Relaxed surfaces of IrZnCu2 (P4/nmm)

Miller indices refer to the conventional cell with roughly a = 2.7 Å, c = 13.8 Å. A slab's termination, or an adsorbate's site, needn't be the most stable one. Unless it was free, the lattice is the bulk crystal's, which may come from another functional.

A (001) slab (4 Cu, 2 Ir and 2 Zn atoms), relaxed in r2SCAN with the first 3 atoms held:
8
Lattice="2.721 0 0 0 2.721 0 0 0 26.3307" pbc="T T F"
Cu 0.68 0.68 11.893
Zn 2.041 2.041 13.596
Ir 0.68 0.68 15.458
Cu 2.041 2.041 7.236
Cu 0.68 0.68 8.747
Cu 2.041 2.041 10.329
Ir 2.041 2.041 17.324
Zn 0.68 0.68 19.118

A (104) slab (20 Cu, 10 Ir and 10 Zn atoms), relaxed in r2SCAN:
40
Lattice="2.721 0 0 0 17.5078 0 0 0 23.1141" pbc="T T F"
Zn 0.68 8.078 7.032
Zn 2.041 14.834 7.201
Cu 2.041 5.852 7.271
Ir 2.041 10.357 7.266
Ir 0.68 12.603 7.284
Cu 0.68 3.725 7.418
Cu 2.041 1.611 7.504
Cu 0.68 16.991 7.527
Zn 0.68 6.452 9.307
Cu 2.041 4.253 9.402
Ir 2.041 8.722 9.383
Ir 0.68 11.017 9.421
Zn 2.041 13.3 9.439
Cu 2.041 0.044 9.535
Cu 0.68 2.146 9.499
Cu 0.68 15.43 9.492
Cu 2.041 2.607 11.533
Zn 0.68 4.77 11.488
Ir 2.041 7.063 11.526
Cu 2.041 15.906 11.534
Cu 0.68 0.503 11.58
Ir 0.68 9.346 11.588
Zn 2.041 11.638 11.626
Cu 0.68 13.802 11.581
Cu 2.041 0.979 13.622
Cu 2.041 14.263 13.615
Cu 0.68 16.365 13.579
Zn 0.68 3.109 13.675
Ir 2.041 5.391 13.694
Ir 0.68 7.686 13.731
Cu 0.68 12.156 13.712
Zn 2.041 9.957 13.807
Cu 0.68 14.798 15.61
Cu 2.041 16.926 15.587
Cu 2.041 12.684 15.696
Ir 2.041 3.806 15.831
Ir 0.68 6.052 15.848
Cu 0.68 10.556 15.844
Zn 0.68 1.574 15.913
Zn 2.041 8.331 16.082

A (103) slab (20 Cu, 10 Ir and 10 Zn atoms), relaxed in r2SCAN:
40
Lattice="2.721 0 0 0 15.9592 0 0 0 25.6436" pbc="T T F"
Cu 2.041 3.975 7.494
Zn 2.041 15.712 7.644
Cu 0.68 1.909 7.706
Ir 0.68 13.517 8.01
Zn 0.68 9.028 8.318
Ir 2.041 11.293 8.276
Cu 2.041 6.879 8.743
Cu 0.68 4.884 9.295
Cu 2.041 2.757 9.634
Cu 0.68 0.643 9.864
Zn 2.041 14.474 10.052
Ir 0.68 12.198 10.331
Ir 2.041 9.928 10.602
Zn 0.68 7.656 10.767
Cu 2.041 5.531 11.242
Cu 0.68 3.469 11.581
Cu 2.041 1.387 11.829
Cu 0.68 15.256 12.088
Zn 2.041 13.108 12.421
Ir 0.68 10.837 12.718
Ir 2.041 8.556 12.926
Zn 0.68 6.285 13.223
Cu 2.041 4.137 13.556
Cu 0.68 2.046 13.814
Cu 2.041 15.923 14.063
Cu 0.68 13.862 14.401
Zn 2.041 11.737 14.877
Ir 0.68 9.465 15.042
Ir 2.041 7.195 15.313
Zn 0.68 4.918 15.592
Cu 2.041 2.79 15.78
Cu 0.68 0.676 16.009
Cu 2.041 14.509 16.349
Cu 0.68 12.514 16.9
Zn 2.041 10.364 17.325
Ir 0.68 8.1 17.367
Ir 2.041 5.875 17.633
Cu 2.041 1.525 17.938
Zn 0.68 3.681 17.999
Cu 0.68 15.418 18.149

A (102) slab (20 Cu, 10 Ir and 10 Zn atoms), relaxed in r2SCAN:
40
Lattice="2.721 0 0 0 14.7539 0 0 0 27.4467" pbc="T T F"
Cu 0.68 3.722 7.51
Zn 2.041 1.605 7.682
Ir 0.68 14.256 8.38
Cu 0.68 6.839 8.578
Ir 2.041 12.093 8.955
Cu 2.041 4.886 9.162
Zn 0.68 9.869 9.249
Cu 0.68 2.841 9.794
Cu 2.041 7.967 10.247
Zn 2.041 0.752 10.26
Ir 0.68 13.278 10.859
Cu 0.68 5.945 10.974
Ir 2.041 11.046 11.447
Cu 2.041 3.927 11.574
Zn 0.68 8.906 12.134
Cu 0.68 1.878 12.17
Cu 2.041 6.852 12.815
Zn 2.041 14.542 12.773
Cu 0.68 4.857 13.44
Ir 0.68 12.317 13.381
Cu 2.041 2.871 14.007
Ir 2.041 10.166 14.066
Cu 0.68 0.876 14.632
Zn 0.68 7.941 14.673
Cu 2.041 5.85 15.277
Zn 2.041 13.576 15.313
Cu 0.68 3.802 15.872
Ir 0.68 11.436 16
Cu 2.041 1.783 16.473
Ir 2.041 9.205 16.587
Zn 0.68 6.976 17.187
Cu 0.68 14.516 17.2
Cu 2.041 4.888 17.653
Zn 2.041 12.613 18.198
Cu 0.68 2.843 18.284
Ir 0.68 10.39 18.491
Cu 2.041 0.89 18.869
Ir 2.041 8.226 19.067
Zn 0.68 6.124 19.765
Cu 2.041 4.007 19.936
